Relaxed surfaces of MgLi7SiGe3Cu4 (R3m)

Miller indices refer to the conventional cell with roughly a = 8.4 Å, c = 10.3 Å. A slab's termination, or an adsorbate's site, needn't be the most stable one. Unless it was free, the lattice is the bulk crystal's, which may come from another functional.

A (02-21) slab (12 Cu, 9 Ge, 21 Li, 3 Mg and 3 Si atoms), relaxed in r2SCAN+rVV10 with the first 18 atoms held:
48
Lattice="8.3879 0 0 -4.194 7.2642 0 0 0 23.8392" pbc="T T F"
Li 0.002 4.842 9.83
Li 0.011 2.428 10.603
Mg 4.192 2.422 10.599
Li 2.096 6.041 10.603
Li -2.098 6.054 10.584
Ge 0 0 11.395
Ge -2.049 3.66 11.474
Si 2.055 3.656 11.471
Ge 0 7.209 11.474
Cu 2.1 1.261 12.291
Cu 0.048 4.815 12.291
Cu 4.152 4.815 12.291
Cu 6.294 1.209 12.365
Li 0.002 2.504 13.136
Li -2.014 6.006 13.132
Li 2.026 6.01 13.136
Li 4.196 2.42 13.255
Li 2.096 3.632 14.009
Li 2.175 1.222 6.894
Li 6.253 1.232 6.878
Li 4.224 4.77 6.894
Mg 0.005 4.84 7.021
Ge 0.021 2.403 8.033
Ge 4.207 2.414 8.011
Ge 2.123 6.045 8.033
Si -2.095 6.052 8.064
Cu -4.142 7.234 8.135
Cu -2.096 3.679 8.735
Cu -0.04 7.24 8.735
Cu 2.117 3.621 8.924
Li 1.941 1.107 9.57
Li 6.448 1.12 9.559
Li 4.206 5.03 9.57
Li 4.188 0.026 14.141
Li 6.266 3.624 14.141
Mg -4.185 7.259 14.089
Ge 0.003 4.841 15.187
Si 6.266 1.225 15.285
Ge 2.114 1.241 15.359
Ge 4.176 4.813 15.359
Cu -0.049 2.392 15.544
Cu 2.098 6.111 15.544
Cu 4.235 2.397 15.622
Cu -2.109 6.06 15.56
Li -2.061 3.645 16.713
Li 2.047 3.661 16.661
Li 0.007 7.227 16.713
Li 8.365 0.013 16.822

A (02-21) slab (24 Cu, 18 Ge, 42 Li, 6 Mg and 6 Si atoms), relaxed in r2SCAN+rVV10 with the first 40 atoms held:
96
Lattice="8.3879 0 0 0.0001 14.5283 0 0 0 24.5931" pbc="T T F"
Li 2.014 1.163 10.462
Li 6.362 1.168 10.465
Li 4.192 4.926 10.465
Li 2.168 8.432 10.465
Li 6.208 8.427 10.462
Li 8.386 12.19 10.465
Li 8.386 4.842 10.584
Li 4.192 12.106 10.584
Li 2.098 6.054 11.338
Li 6.292 13.318 11.338
Mg 4.195 2.422 11.353
Li 8.377 2.428 11.357
Li 6.291 6.041 11.357
Mg 0.001 9.686 11.353
Li 4.183 9.692 11.357
Li 2.098 13.305 11.357
Ge 0 0 12.149
Ge 4.194 7.264 12.149
Ge 2.049 3.66 12.228
Si 6.333 3.656 12.225
Ge 0 7.209 12.228
Si 2.139 10.92 12.225
Ge 6.243 10.924 12.228
Ge 4.194 14.473 12.228
Cu 6.288 1.261 13.044
Cu 4.236 4.815 13.044
Cu 8.34 4.815 13.044
Cu 2.094 8.525 13.044
Cu 0.042 12.079 13.044
Cu 4.146 12.079 13.044
Cu 2.094 1.209 13.118
Cu 6.288 8.473 13.118
Li 8.386 2.504 13.89
Li 2.014 6.006 13.886
Li 6.362 6.01 13.89
Li 4.192 9.769 13.89
Li 2.168 13.275 13.89
Li 6.208 13.27 13.886
Li 4.192 2.42 14.009
Li 8.386 9.685 14.009
Li 4.192 7.259 7.249
Li 2.079 1.197 7.74
Li 6.524 8.596 7.735
Li 8.36 12.129 7.72
Li 6.281 1.189 7.756
Li 4.184 4.611 7.793
Li 1.876 8.57 7.76
Mg 4.193 12.042 7.838
Mg 0.013 4.917 7.854
Ge 4.183 2.339 8.792
Si 2.174 6.109 8.806
Ge 6.209 6.111 8.761
Ge 4.192 9.569 8.764
Ge 0.006 9.781 8.81
Ge 8.373 2.424 8.862
Ge 2.079 13.296 8.862
Si 6.287 13.304 8.9
Cu 8.337 14.503 9.332
Cu 2.097 3.671 9.498
Cu 0.044 7.252 9.529
Cu 6.288 10.95 9.537
Cu 4.235 14.488 9.526
Cu 6.28 3.617 9.654
Cu 4.151 7.232 9.673
Cu 2.095 10.899 9.683
Li 2.104 10.857 14.847
Li 2.122 3.668 14.878
Li 6.264 3.663 14.854
Mg 4.178 7.25 14.851
Li 0.002 7.278 14.884
Li 6.282 10.861 14.869
Li 4.198 14.527 14.857
Mg 8.375 14.52 14.992
Si 2.155 1.252 15.83
Ge 6.23 1.26 15.926
Ge 0.005 12.023 15.922
Ge 8.379 4.846 15.968
Si 6.305 8.474 16.033
Ge 4.185 12.092 15.963
Ge 2.076 8.484 16.131
Cu 0.044 2.386 16.243
Ge 4.199 4.823 16.152
Cu 2.081 13.378 16.249
Cu 4.146 2.413 16.327
Cu 2.099 6.054 16.327
Cu 6.281 6.103 16.307
Cu 4.234 9.643 16.307
Cu 8.339 9.637 16.343
Cu 6.301 13.321 16.267
Li 4.182 0 17.394
Li 2.061 3.62 17.436
Li 6.325 3.632 17.428
Li 2.109 10.922 17.417
Li 6.274 10.9 17.425
Li 8.369 7.222 17.465
Li 4.21 7.27 17.593

A (0001) slab (12 Cu, 9 Ge, 21 Li, 3 Mg and 3 Si atoms), relaxed in r2SCAN+rVV10 with the first 16 atoms held:
48
Lattice="8.3879 0 0 -4.194 7.2641 0 0 0 23.8405" pbc="T T F"
Li 0 4.843 10.584
Li 2.17 1.253 10.714
Li 6.218 1.253 10.714
Li 4.194 4.759 10.714
Cu 4.194 2.421 11.483
Cu 0 2.369 11.557
Cu -2.142 6.08 11.557
Cu 2.142 6.08 11.557
Si 0 0 12.449
Ge 4.194 0.056 12.379
Ge 2.145 3.604 12.379
Ge 6.243 3.604 12.379
Li 2.086 1.204 13.25
Li 6.302 1.204 13.25
Mg 0 4.843 13.256
Li 4.194 4.856 13.25
Li 0 0 7.022
Li 4.194 0.066 7.137
Li 2.154 3.599 7.137
Li 6.234 3.599 7.137
Cu 0 4.843 8.191
Cu 2.136 1.233 8.303
Cu 6.252 1.233 8.303
Cu 4.194 4.798 8.303
Ge 0 2.44 8.477
Ge -2.081 6.044 8.477
Ge 2.081 6.044 8.477
Si 4.194 2.421 8.724
Li -2.08 3.642 9.707
Li 2.08 3.642 9.707
Li 0 7.244 9.707
Mg 0 0 9.757
Li 4.194 2.421 14.068
Li 0 2.338 14.236
Li -2.169 6.095 14.236
Li 2.169 6.095 14.236
Cu 0 0 15.142
Cu -2.05 3.659 15.141
Cu 2.05 3.659 15.141
Cu 0 7.21 15.141
Ge 2.081 1.201 15.779
Ge 6.307 1.201 15.779
Si 0 4.843 15.812
Ge 4.194 4.862 15.779
Mg 4.194 2.421 16.82
Li 0 2.461 16.907
Li -2.062 6.033 16.907
Li 2.062 6.033 16.907

A (11-20) slab (12 Cu, 9 Ge, 21 Li, 3 Mg and 3 Si atoms), relaxed in r2SCAN+rVV10 with the first 16 atoms held:
48
Lattice="5.9312 0 0 0 8.3879 0 0 0 24.8777" pbc="T T F"
Ge 1.517 2.049 11.354
Li 4.39 2.014 11.354
Mg 0.001 4.195 11.354
Cu 2.931 4.236 11.354
Si 1.512 6.333 11.354
Li 4.396 6.362 11.354
Cu 2.931 8.34 11.354
Li 0.008 8.377 11.354
Ge 4.414 0 13.403
Cu 0.03 6.288 13.406
Li 2.958 6.291 13.44
Li 1.533 8.386 13.378
Cu 0.03 2.094 13.496
Li 2.958 2.098 13.462
Li 1.533 4.192 13.524
Ge 4.414 4.194 13.499
Li 0.259 4.168 6.611
Mg 0.189 0.015 6.748
Li 4.363 2.146 7.152
Li 4.384 6.239 7.168
Ge 1.614 6.268 7.194
Si 1.639 2.106 7.262
Cu 2.803 4.154 7.32
Cu 2.866 0.034 7.374
Ge 4.56 4.2 9.008
Ge 4.549 8.377 9.141
Cu 0.045 2.098 9.215
Li 1.447 4.19 9.207
Li 1.454 0.003 9.336
Li 3.033 2.111 9.32
Cu 0.051 6.287 9.325
Li 3.005 6.277 9.309
Li 4.34 2.155 15.448
Li 0.066 4.189 15.473
Li 4.319 6.212 15.473
Mg 0.03 8.369 15.526
Cu 2.94 0.048 15.583
Cu 2.948 4.133 15.649
Si 1.596 2.125 15.684
Ge 1.636 6.246 15.751
Cu 5.815 2.068 17.326
Cu 5.779 6.3 17.396
Ge 4.616 4.177 17.577
Li 1.37 4.182 17.687
Ge 4.532 8.384 17.734
Li 1.488 8.377 17.829
Li 3.19 2.122 17.902
Li 3.228 6.238 18.076

A (01-12) slab (12 Cu, 9 Ge, 21 Li, 3 Mg and 3 Si atoms), relaxed in r2SCAN+rVV10 with the first 16 atoms held:
48
Lattice="5.9312 0 0 0 8.3879 0 0 0 24.9302" pbc="T T F"
Li 2.973 2.086 11.437
Cu 5.901 2.052 11.434
Li 1.541 4.194 11.354
Ge 4.414 4.194 11.389
Li 2.973 6.302 11.437
Cu 5.901 6.336 11.434
Li 1.536 0 11.508
Si 4.419 0 11.479
Cu 3 0 13.486
Li 5.923 0 13.523
Ge 1.517 2.049 13.534
Li 4.398 2.024 13.532
Mg 5.93 4.194 13.535
Ge 1.517 6.339 13.534
Li 4.398 6.364 13.532
Cu 3 4.194 13.576
Li 3.22 2.156 6.871
Li 3.22 6.232 6.871
Li 1.514 0 7.094
Ge 4.527 0 7.145
Li 1.355 4.194 7.196
Si 4.643 4.194 7.367
Cu 5.758 2.112 7.493
Cu 5.758 6.276 7.493
Ge 1.621 2.125 9.155
Cu 3.006 4.194 9.176
Ge 1.621 6.263 9.155
Mg 0.016 0 9.358
Cu 3.015 0 9.377
Li 4.339 2.171 9.417
Li 0.074 4.194 9.43
Li 4.339 6.217 9.417
Li 1.446 0 15.537
Li 3.028 2.11 15.58
Cu 5.915 2.15 15.629
Cu 5.915 6.238 15.629
Li 3.028 6.277 15.58
Ge 4.559 0 15.75
Li 1.452 4.194 15.658
Si 4.545 4.194 15.833
Cu 2.891 0 17.514
Cu 2.871 4.194 17.496
Ge 1.63 2.119 17.687
Li 4.373 2.148 17.737
Li 4.373 6.24 17.737
Ge 1.63 6.268 17.687
Mg 0.191 0 18.144
Li 0.228 4.194 18.146
